Relaxed surfaces of Ti3V3N (Fd-3m)

Miller indices refer to the conventional cell with roughly a = 11.4 Å. A slab's termination, or an adsorbate's site, needn't be the most stable one. Unless it was free, the lattice is the bulk crystal's, which may come from another functional.

A (111) slab (8 N, 24 Ti and 24 V atoms), relaxed in r2SCAN with the first 21 atoms held:
56
Lattice="8.0815 0 0 -4.0407 6.9988 0 0 0 26.353" pbc="T T F"
V 0 0 11.037
V 4.041 0 11.037
V -2.02 3.499 11.037
N 2.02 3.499 11.037
V 6.061 1.166 11.839
Ti 0.535 2.642 12.299
Ti 3.506 2.642 12.299
Ti 2.02 5.215 12.299
V 2.02 0.367 12.405
V -0.692 5.066 12.405
V 4.733 5.066 12.405
Ti 4.575 0.309 13.949
Ti 7.547 0.309 13.949
Ti 6.061 2.882 13.949
N 0 2.333 14.337
N 4.041 2.333 14.337
V -2.02 5.832 14.337
N 2.02 5.832 14.337
Ti 2.02 1.784 14.725
Ti 0.535 4.357 14.725
Ti 3.506 4.357 14.725
Ti 0.591 2.674 7.524
Ti 3.45 2.674 7.524
Ti 2.02 5.15 7.524
N 2.02 1.166 7.71
V 6.061 1.166 7.735
N 0 4.666 7.71
N 4.041 4.666 7.71
Ti -2.02 4.093 8.181
Ti -3.526 6.702 8.181
Ti -0.514 6.702 8.181
V -0.692 1.933 9.588
V 4.733 1.933 9.588
V 2.02 6.632 9.588
Ti 2.02 1.767 9.842
Ti 0.52 4.365 9.842
Ti 3.52 4.365 9.842
V -2.02 5.832 10.198
Ti -0.512 2.037 16.342
Ti 4.553 2.037 16.342
V -2.02 4.316 16.327
Ti 2.02 6.424 16.342
V -3.334 6.59 16.327
V -0.707 6.59 16.327
V 2.02 3.499 16.903
N 6.061 1.166 17.603
V 2.02 1.184 17.677
V 0.015 4.657 17.677
V 4.026 4.657 17.677
V -2.02 5.832 18.575
Ti 4.556 0.297 18.655
Ti 7.567 0.297 18.655
Ti 6.061 2.905 18.655
V 0.754 2.768 19.127
V 3.287 2.768 19.127
V 2.02 4.962 19.127

A (110) slab (12 N, 36 Ti and 36 V atoms), relaxed in r2SCAN with the first 34 atoms held:
84
Lattice="8.0815 0 0 0 11.4289 0 0 0 26.6647" pbc="T T F"
V 2.02 5.225 11.233
V 6.061 6.204 11.233
Ti 4.575 1.429 11.391
Ti 7.547 1.429 11.391
Ti 0.535 10 11.391
Ti 3.506 10 11.391
V 2.02 2.857 11.925
N 6.061 2.857 11.925
N 2.02 8.572 11.925
V 6.061 8.572 11.925
Ti 4.575 4.286 12.46
Ti 7.547 4.286 12.46
Ti 0.535 7.143 12.46
Ti 3.506 7.143 12.46
V 2.02 0.489 12.618
V 6.061 10.939 12.618
V 0 0 13.946
V 4.041 0 13.946
Ti 6.061 2.185 13.946
V 0.692 2.368 13.946
V 3.349 2.368 13.946
Ti 2.02 5.042 13.946
N 0 5.714 13.946
N 4.041 5.714 13.946
Ti 6.061 6.387 13.946
V 4.733 9.061 13.946
V 7.389 9.061 13.946
Ti 2.02 9.244 13.946
V 2.02 0.489 15.274
V 6.061 10.939 15.274
Ti 4.575 4.286 15.431
Ti 7.547 4.286 15.431
Ti 0.535 7.143 15.431
Ti 3.506 7.143 15.431
Ti 4.564 4.126 7.621
Ti 7.558 4.126 7.621
Ti 0.523 7.303 7.621
Ti 3.517 7.303 7.621
N 6.061 2.758 7.845
N 2.02 8.671 7.845
V 2.02 2.625 7.933
V 6.061 8.804 7.933
Ti 4.619 1.454 8.548
Ti 7.503 1.454 8.548
V 2.02 5.245 8.539
V 6.061 6.184 8.539
Ti 0.579 9.975 8.548
Ti 3.462 9.975 8.548
V 0.705 3.295 9.801
V 3.336 3.295 9.801
V 4.746 8.134 9.801
V 7.376 8.134 9.801
N 0 0 9.86
N 4.041 0 9.86
Ti 2.02 0.703 9.943
V 0 5.714 9.898
V 4.041 5.714 9.898
Ti 6.061 10.726 9.943
Ti 6.061 3.554 9.975
Ti 2.02 7.875 9.975
N 6.061 2.861 16.014
N 2.02 8.568 16.014
V 2.02 2.846 16.098
V 6.061 8.583 16.098
Ti 4.526 1.459 16.461
Ti 7.596 1.459 16.461
Ti 0.486 9.97 16.461
Ti 3.555 9.97 16.461
V 2.02 5.216 16.694
V 6.061 6.213 16.694
N 0 0 17.819
N 4.041 0 17.819
Ti 6.061 3.815 17.801
Ti 2.02 7.614 17.801
Ti 2.02 0.564 17.914
Ti 6.061 10.864 17.914
V 0 5.714 17.973
V 4.041 5.714 17.973
V 0.89 3.347 18.287
V 3.151 3.347 18.287
V 4.931 8.082 18.287
V 7.192 8.082 18.287
V 2.02 5.301 19.3
V 6.061 6.128 19.3

A (311) slab (12 N, 36 Ti and 36 V atoms), relaxed in r2SCAN with the first 35 atoms held:
84
Lattice="8.0815 0 0 -4.0407 13.4016 0 0 0 24.9827" pbc="T T F"
Ti 2.02 12.47 10.335
V -3.349 12.392 10.501
V -0.692 12.392 10.501
Ti 4.575 1.702 10.741
Ti 7.547 1.702 10.741
Ti 2.02 3.368 10.69
V 6.061 6.317 10.796
Ti 0.535 10.23 11.602
Ti 3.506 10.23 11.602
V 2.02 5.9 11.681
V 2.02 0.609 11.805
N 6.061 0.609 11.805
V 0 7.31 11.805
V 4.041 7.31 11.805
V -2.02 8.72 11.929
Ti -0.535 4.39 12.008
Ti 4.575 4.39 12.008
V 2.02 8.303 12.814
Ti -2.02 11.252 12.92
Ti 0.535 12.918 12.869
Ti 3.506 12.918 12.869
V 0.692 2.228 13.109
V 3.349 2.228 13.109
Ti 6.061 2.15 13.275
V 2.02 4.264 13.528
N 6.061 4.264 13.528
N 0 10.965 13.528
N 4.041 10.965 13.528
Ti 6.061 6.378 13.781
V 0.692 6.3 13.947
V 3.349 6.3 13.947
Ti 2.02 10.678 14.136
V 2.02 0.226 14.242
Ti -0.535 9.012 14.187
Ti 4.575 9.012 14.187
V 2.02 12.45 7.381
V 6.061 1.317 8.34
Ti 0.416 2.822 8.306
Ti 3.625 2.822 8.306
V 6.061 6.407 8.304
V -2.02 11.866 8.253
V 0.113 13.398 8.361
V 3.928 13.398 8.361
Ti 0.565 10.657 8.717
Ti 3.476 10.657 8.717
V 2.02 1.001 9.311
Ti 0.236 5.631 9.443
Ti 3.805 5.631 9.443
V -0.778 8.276 9.485
V 4.819 8.276 9.485
Ti 6.061 3.879 9.558
N 2.02 6.188 9.726
Ti 2.02 8.227 9.931
N 0.012 3.663 10.056
N 4.029 3.663 10.056
N 2.02 10.337 10.095
V -2.02 10.353 10.068
Ti -0.531 4.126 14.969
Ti 4.572 4.126 14.969
V 2.02 13.184 15.164
V -0.064 1.216 15.33
V 4.105 1.216 15.33
N -2.02 7.955 15.302
V 2.02 8.013 15.3
Ti -0.392 11.679 15.447
Ti 4.433 11.679 15.447
V 2.02 2.634 15.468
Ti -0.534 6.835 16.21
Ti 4.575 6.835 16.21
Ti 2.02 5.226 16.281
V 6.061 2.31 16.405
Ti -2.02 9.622 16.549
V 0.774 9.397 16.629
V 3.267 9.397 16.629
N -2.02 11.671 16.609
Ti 2.02 0.234 16.903
V 2.02 11.251 16.937
N 0.016 4.992 16.983
N 4.025 4.992 16.983
Ti 6.061 4.717 17.284
V 4.995 0.18 17.442
V 7.127 0.18 17.442
Ti 0.394 3.089 17.416
Ti 3.647 3.089 17.416

A (100) slab (8 N, 24 Ti and 24 V atoms), relaxed in r2SCAN with the first 21 atoms held:
56
Lattice="8.0815 0 0 0 8.0815 0 0 0 25.6395" pbc="T T F"
V 6.061 2.713 10.697
V 6.061 5.369 10.697
Ti 6.061 0 10.88
Ti 0.535 1.486 11.636
Ti 3.506 1.486 11.636
Ti 0.535 6.596 11.636
Ti 3.506 6.596 11.636
Ti 2.02 4.041 12.392
V 4.733 4.041 12.575
V 7.389 4.041 12.575
N 2.02 2.02 13.064
V 6.061 2.02 13.064
N 2.02 6.061 13.064
V 6.061 6.061 13.064
V 4.733 0 13.554
V 7.389 0 13.554
Ti 2.02 0 13.737
Ti 0.535 2.555 14.493
Ti 3.506 2.555 14.493
Ti 0.535 5.526 14.493
Ti 3.506 5.526 14.493
V 2.02 1.646 7.416
V 2.02 6.436 7.416
V 0.908 4.041 7.683
V 3.133 4.041 7.683
Ti 6.061 4.041 8.278
N 6.061 2.07 8.727
N 6.061 6.011 8.727
Ti 4.247 1.539 8.785
Ti 7.875 1.539 8.785
Ti 4.247 6.543 8.785
Ti 7.875 6.543 8.785
Ti 2.02 0 9.648
V 2.02 2.7 9.653
V 2.02 5.381 9.653
N 4.064 0 10.158
N 8.058 0 10.158
V 0.082 4.041 10.219
V 3.959 4.041 10.219
Ti 6.061 4.041 15.203
V 6.061 1.335 15.461
V 6.061 6.747 15.461
V 0.117 0 15.909
V 3.924 0 15.909
N 4.042 4.041 15.963
N 8.08 4.041 15.963
Ti 2.02 4.041 16.46
V 2.02 1.383 16.694
V 2.02 6.698 16.694
Ti 4.535 2.501 17.193
Ti 7.587 2.501 17.193
Ti 4.535 5.581 17.193
Ti 7.587 5.581 17.193
Ti 6.061 0 17.764
V 0.603 0 18.161
V 3.437 0 18.161

A (211) slab (20 N, 60 Ti and 60 V atoms), relaxed in r2SCAN with the first 53 atoms held:
140
Lattice="8.0815 0 0 0 19.7955 0 0 0 27.1314" pbc="T T F"
Ti 2.02 2.911 11.398
Ti 2.02 7.86 11.398
V 2.02 0 12.016
N 6.061 0 12.016
V 6.061 5.797 12.016
N 2.02 9.898 12.016
V 6.061 9.898 12.016
V 6.061 13.999 12.016
Ti 2.02 11.936 12.633
Ti 2.02 16.885 12.633
V 2.02 5.231 12.815
V 4.733 11.83 12.783
V 7.389 11.83 12.783
Ti 4.575 3.687 12.874
Ti 7.547 3.687 12.874
Ti 4.575 18.534 12.874
Ti 7.547 18.534 12.874
V 0 6.599 13.182
V 4.041 6.599 13.182
N 0 16.496 13.182
N 4.041 16.496 13.182
V 6.061 7.966 13.549
Ti 0.535 9.51 13.491
Ti 3.506 9.51 13.491
Ti 0.535 14.458 13.491
Ti 3.506 14.458 13.491
V 0.692 1.367 13.582
V 3.349 1.367 13.582
Ti 6.061 1.261 13.731
Ti 6.061 16.108 13.731
V 2.02 3.299 14.349
N 6.061 3.299 14.349
V 2.02 7.4 14.349
N 2.02 13.197 14.349
V 6.061 13.197 14.349
V 2.02 18.994 14.349
Ti 6.061 5.337 14.966
Ti 6.061 10.286 14.966
V 0.692 5.231 15.116
V 3.349 5.231 15.116
V 6.061 18.428 15.148
Ti 0.535 11.936 15.207
Ti 3.506 11.936 15.207
Ti 0.535 16.885 15.207
Ti 3.506 16.885 15.207
V 0 0 15.515
V 4.041 0 15.515
N 0 9.898 15.515
N 4.041 9.898 15.515
Ti 4.575 2.911 15.824
Ti 7.547 2.911 15.824
Ti 4.575 7.86 15.824
Ti 7.547 7.86 15.824
V 6.061 19.052 7.393
Ti 2.02 10.143 8.245
V 2.02 18.367 8.163
Ti 4.44 11.741 8.376
Ti 7.682 11.741 8.376
Ti 4.599 17.047 8.445
Ti 7.524 17.047 8.445
V 4.205 0.052 8.496
V 7.917 0.052 8.496
N 4.052 9.796 8.502
N 8.07 9.796 8.502
V 6.061 1.369 8.734
V 0.706 14.501 8.799
V 3.335 14.501 8.799
Ti 0.427 2.854 8.987
Ti 3.614 2.854 8.987
Ti 0.564 7.877 8.975
Ti 3.476 7.877 8.975
Ti 6.061 9.418 9.177
Ti 6.061 14.477 9.305
V 2.02 12.374 9.494
V 2.02 0.854 9.552
V 6.061 6.444 9.594
N 2.02 6.588 9.637
V 2.02 16.437 9.65
N 6.061 16.507 9.733
Ti 6.061 18.581 10.341
Ti 6.061 3.656 10.399
V 6.061 11.844 10.388
V 0.717 18.47 10.389
V 3.323 18.47 10.389
Ti 0.556 5.382 10.55
Ti 3.485 5.382 10.55
Ti 0.522 10.293 10.633
Ti 3.519 10.293 10.633
N 4.047 3.325 10.847
N 8.075 3.325 10.847
V 0.05 13.199 10.787
V 3.991 13.199 10.787
Ti 4.579 1.236 11.148
Ti 7.544 1.236 11.148
V 2.02 14.585 11.129
V 4.754 7.889 11.167
V 7.369 7.889 11.167
Ti 4.554 16.111 11.195
Ti 7.568 16.111 11.195
V 2.02 1.366 15.986
Ti 2.02 9.466 16.027
V 4.76 14.576 15.983
V 7.362 14.576 15.983
Ti 2.02 14.419 16.061
V 6.061 0.829 16.735
N 6.061 6.601 16.747
N 2.02 16.534 16.684
V 6.061 16.505 16.726
V 2.02 6.635 16.754
V 6.061 12.451 16.776
Ti 2.02 3.692 17.279
Ti 2.02 18.652 17.269
Ti 4.564 5.336 17.448
Ti 7.558 5.336 17.448
Ti 4.478 10.249 17.51
Ti 7.644 10.249 17.51
V 2.02 11.854 17.467
V 4.744 18.44 17.527
V 7.378 18.44 17.527
N 4.049 3.379 17.93
N 8.073 3.379 17.93
N 2.02 0.814 17.998
V 0.051 13.172 17.953
V 3.99 13.172 17.953
Ti 0.566 16.032 17.99
Ti 3.475 16.032 17.99
Ti 0.22 1.336 18.095
Ti 3.821 1.336 18.095
Ti 6.061 3.019 18.241
V 0.772 7.801 18.302
V 3.269 7.801 18.302
Ti 6.061 8.002 18.273
V 6.061 14.571 18.369
V 2.02 9.485 18.843
N 6.061 9.95 18.766
V 6.061 0.052 19.01
V 2.02 14.072 19.053
Ti 6.061 11.787 19.317
V 1.086 11.768 19.862
V 2.955 11.768 19.862

A (331) slab (16 N, 48 Ti and 48 V atoms), relaxed in r2SCAN with the first 49 atoms held:
112
Lattice="8.0815 0 0 4.0407 17.6132 0 0 0 26.1904" pbc="T T F"
Ti 2.02 8.616 10.936
V 4.733 8.794 10.894
V 7.389 8.794 10.894
Ti 4.575 1.977 10.974
Ti 7.547 1.977 10.974
Ti 4.575 13.782 11.245
Ti 7.547 13.782 11.245
V 4.041 6.489 11.437
V 8.081 6.489 11.437
N 6.061 15.296 11.437
V 10.102 15.296 11.437
Ti 4.575 16.809 11.63
Ti 7.547 16.809 11.63
Ti 6.061 4.363 11.938
Ti 3.506 11.001 11.9
Ti 8.616 11.001 11.9
V 3.349 4.184 11.98
V 8.774 4.184 11.98
Ti 2.02 1.582 12.594
V 6.061 7.27 12.618
N 4.041 0.927 12.748
N 8.081 0.927 12.748
V 6.061 9.734 12.748
N 10.102 9.734 12.748
V 10.102 13.15 12.654
V 2.02 6.317 12.842
Ti 6.061 0.272 12.903
V 6.061 12.197 12.879
V 8.774 15.283 13.516
V 11.43 15.283 13.516
Ti 3.506 8.466 13.596
Ti 8.616 8.466 13.596
Ti 6.061 15.105 13.558
Ti 4.575 2.658 13.867
Ti 7.547 2.658 13.867
V 2.02 4.172 14.059
N 6.061 4.172 14.059
V 4.041 12.978 14.059
V 8.081 12.978 14.059
Ti 4.575 5.685 14.252
Ti 7.547 5.685 14.252
Ti 4.575 17.491 14.522
Ti 7.547 17.491 14.522
V 4.733 10.674 14.602
V 7.389 10.674 14.602
Ti 10.102 10.852 14.56
Ti 6.061 8.071 15.216
V 10.102 13.759 15.24
V 2.02 2.026 15.276
V 2.02 0.238 7.458
Ti 6.061 6.033 7.511
V 10.102 16.991 7.628
Ti 2.02 5.026 7.747
N 3.985 5.665 7.656
N 8.137 5.665 7.656
V 0.758 2.215 8.058
V 3.282 2.215 8.058
Ti 6.061 1.971 8.565
Ti 3.539 7.343 8.744
Ti 8.583 7.343 8.744
N 10.102 8.85 8.763
V 8.104 17.609 8.845
V 12.099 17.609 8.845
V 6.061 8.758 8.853
V 9.026 15.242 9.098
V 11.178 15.242 9.098
Ti 3.467 10.298 9.166
Ti 8.655 10.298 9.166
Ti 4.525 4.485 9.309
Ti 7.597 4.485 9.309
Ti 6.061 15.793 9.443
V 2.02 0.78 9.966
V 2.02 3.201 9.978
V 6.061 6.663 9.984
N 6.061 3.253 10.116
N 4.022 12.065 10.08
N 8.1 12.065 10.08
Ti 10.102 12.667 10.059
V 10.102 17.44 10.198
V 2.02 5.711 10.273
Ti 6.061 11.401 10.308
N 4.039 7.417 15.437
N 8.083 7.417 15.437
N 6.061 16.234 15.354
V 10.102 16.304 15.394
Ti 2.02 6.699 15.503
V 6.061 12.799 15.544
V 6.061 1.07 15.561
Ti 4.555 15.034 16.024
Ti 7.567 15.034 16.024
Ti 6.061 3.89 16.101
V 3.352 4.175 16.211
V 8.77 4.175 16.211
Ti 3.474 9.146 16.354
Ti 8.648 9.146 16.354
V 6.061 10.459 16.631
V 4.021 1.811 16.684
V 8.102 1.811 16.684
Ti 3.546 11.945 16.654
Ti 8.576 11.945 16.654
N 10.102 10.573 16.75
Ti 4.619 6.262 17.03
Ti 7.503 6.262 17.03
Ti 6.061 17.412 17.012
V 8.816 17.07 17.3
V 11.388 17.07 17.3
V 2.02 2.551 17.948
V 2.02 5.125 17.904
N 6.061 5.133 17.993
V 6.061 1.617 18.089
Ti 4.585 3.851 18.524
Ti 7.537 3.851 18.524

A (311) slab (12 N, 36 Ti and 36 V atoms), relaxed in r2SCAN with the first 28 atoms held:
84
Lattice="8.0815 0 0 -4.0407 13.4016 0 0 0 24.2316" pbc="T T F"
Ti 0.535 10.23 10.796
Ti 3.506 10.23 10.796
V 2.02 5.9 10.875
V 2.02 0.609 10.999
N 6.061 0.609 10.999
V 0 7.31 10.999
V 4.041 7.31 10.999
V -2.02 8.72 11.122
Ti -0.535 4.39 11.201
Ti 4.575 4.39 11.201
V 2.02 8.303 12.008
Ti -2.02 11.252 12.113
Ti 0.535 12.918 12.063
Ti 3.506 12.918 12.063
V 0.692 2.228 12.303
V 3.349 2.228 12.303
Ti 6.061 2.15 12.468
V 2.02 4.264 12.722
N 6.061 4.264 12.722
N 0 10.965 12.722
N 4.041 10.965 12.722
Ti 6.061 6.378 12.975
V 0.692 6.3 13.14
V 3.349 6.3 13.14
Ti 2.02 10.678 13.33
V 2.02 0.226 13.436
Ti -0.535 9.012 13.38
Ti 4.575 9.012 13.38
V 4.433 0.086 7.529
V 7.689 0.086 7.529
Ti 0.404 2.806 7.496
Ti 3.637 2.806 7.496
V 6.061 6.366 7.471
V -2.02 12.228 7.454
V 6.061 1.453 7.551
Ti 0.458 10.694 7.987
Ti 3.583 10.694 7.987
V 2.02 1.047 8.419
Ti 0.251 5.618 8.644
Ti 3.79 5.618 8.644
V -0.798 8.291 8.696
V 4.839 8.291 8.696
Ti 6.061 3.865 8.777
N 2.02 6.237 8.895
Ti 2.02 8.257 9.143
N 2.02 10.395 9.216
N 0.017 3.643 9.256
N 4.024 3.643 9.256
V -2.02 10.377 9.285
V -3.369 12.47 9.547
V -0.672 12.47 9.547
Ti 2.02 12.52 9.609
Ti 2.02 3.306 9.915
V 6.061 6.331 9.925
Ti 4.566 1.663 9.963
Ti 7.556 1.663 9.963
Ti -0.533 4.137 14.17
Ti 4.574 4.137 14.17
V 2.02 13.19 14.352
V -0.056 1.214 14.503
V 4.097 1.214 14.503
N -2.02 7.93 14.509
V 2.02 8.013 14.474
Ti -0.462 11.712 14.605
Ti 4.503 11.712 14.605
V 2.02 2.624 14.68
Ti -0.487 6.845 15.433
Ti 4.528 6.845 15.433
Ti 2.02 5.226 15.476
V 6.061 2.278 15.598
Ti -2.02 9.582 15.78
V 0.706 9.564 15.842
V 3.334 9.564 15.842
N -2.02 11.554 15.921
Ti 2.02 0.145 16.137
N 0.008 4.967 16.184
N 4.032 4.967 16.184
V 2.02 11.545 16.164
Ti 6.061 4.696 16.494
V 4.842 0.254 16.589
V 7.28 0.254 16.589
Ti 0.399 3.076 16.624
Ti 3.641 3.076 16.624
V 2.02 7.911 16.76

A (210) slab (16 N, 48 Ti and 48 V atoms), relaxed in r2SCAN with the first 42 atoms held:
112
Lattice="11.4289 0 0 -5.7145 12.7779 0 0 0 24.7409" pbc="T T F"
V 6.204 2.774 10.6
Ti 0.672 7.028 10.582
Ti 7.899 7.028 10.582
V 6.204 11.281 10.564
Ti 1.429 1.315 10.92
V 3.347 5.768 11.002
N 0 5.111 11.221
V 5.714 5.111 11.221
Ti 1.429 9.922 11.183
V -2.857 11.5 11.221
N 2.857 11.5 11.221
Ti 10 0.301 11.258
V 8.082 4.454 11.44
Ti -1.429 8.907 11.522
V 5.225 7.448 11.842
Ti -0.672 3.194 11.86
Ti 3.53 3.194 11.86
V -0.489 11.719 11.878
Ti 4.286 10.26 12.198
V 8.082 1.934 12.28
N 0 1.278 12.499
V 5.714 1.278 12.499
Ti -1.429 6.088 12.461
N -2.857 7.667 12.499
V 2.857 7.667 12.499
Ti 7.143 9.245 12.536
V 3.347 0.621 12.718
Ti 1.429 5.074 12.799
V 6.204 3.614 13.12
Ti -5.042 12.139 13.138
Ti 2.185 12.139 13.138
V 0.489 7.886 13.155
Ti 7.143 6.426 13.476
V -2.368 10.879 13.557
Ti 1.429 2.255 13.739
N 2.857 3.833 13.776
V 8.572 3.833 13.776
Ti 4.286 5.412 13.814
V 0 10.222 13.776
N 5.714 10.222 13.776
V 2.368 9.566 13.995
Ti 10 1.24 14.077
V 0.837 4.425 7.547
V -2.774 10.007 7.48
V 9.514 2.843 7.625
Ti 4.04 8.577 7.572
N 2.711 9.997 7.581
V 0.334 6.135 7.727
Ti 1.544 11.584 7.658
Ti 7.284 7.683 7.906
Ti 6.749 1.606 8.044
V 6.237 10.336 8.013
Ti 2.056 2.018 8.233
V 9.167 0.561 8.44
Ti 1.347 8.868 8.494
V 0.051 0.083 8.581
N -2.825 6.326 8.621
V 2.664 6.331 8.561
N 0.093 12.691 8.611
N 5.712 3.027 8.668
Ti 7.215 4.72 8.823
Ti -1.51 7.95 8.837
V -3.427 12.1 8.876
Ti 4.121 3.986 9.047
V -0.362 2.403 9.121
V 5.139 6.593 9.224
Ti -0.708 10.861 9.328
Ti 3.592 10.804 9.352
Ti -1.418 5.116 9.612
V -3.348 9.574 9.7
Ti 4.359 0.984 9.804
V 8.698 2.492 9.872
N 2.858 2.582 9.935
N -0.064 8.927 9.942
V 5.689 8.93 9.909
Ti 1.444 4.198 10.11
V 3.298 8.208 10.144
Ti 1.498 12.745 10.311
Ti -2.168 8.285 14.335
Ti 5.018 8.329 14.39
V -0.504 4.025 14.489
V -0.453 12.546 14.512
Ti 4.265 2.582 14.694
Ti 4.259 11.15 14.876
Ti 7.214 1.605 14.997
V 2.387 7.135 14.962
V -0.075 6.421 15.051
N 5.71 6.399 15.1
N 2.896 12.765 15.095
V 2.898 0.066 15.168
Ti -4.294 10.154 15.313
Ti 1.999 4.453 15.508
V -2.368 5.69 15.485
Ti 6.329 4.429 15.642
V 0.518 0.074 15.733
V 0.515 8.757 15.73
Ti 1.513 11.51 15.86
Ti 7.148 7.443 16.145
Ti -1.535 10.524 16.096
N 5.806 2.567 16.167
V 0.025 2.399 16.34
V 9.159 3.252 16.266
N -2.92 8.984 16.329
Ti 4.293 6.522 16.454
V 3.231 9.132 16.538
Ti 9.627 0.429 16.751
Ti 5.091 0.945 16.834
V 2.466 2.058 16.751
V -0.4 4.769 16.888
V 4.935 9.595 16.949
Ti -1.572 7.749 17.004
V 1.879 0.499 17.598
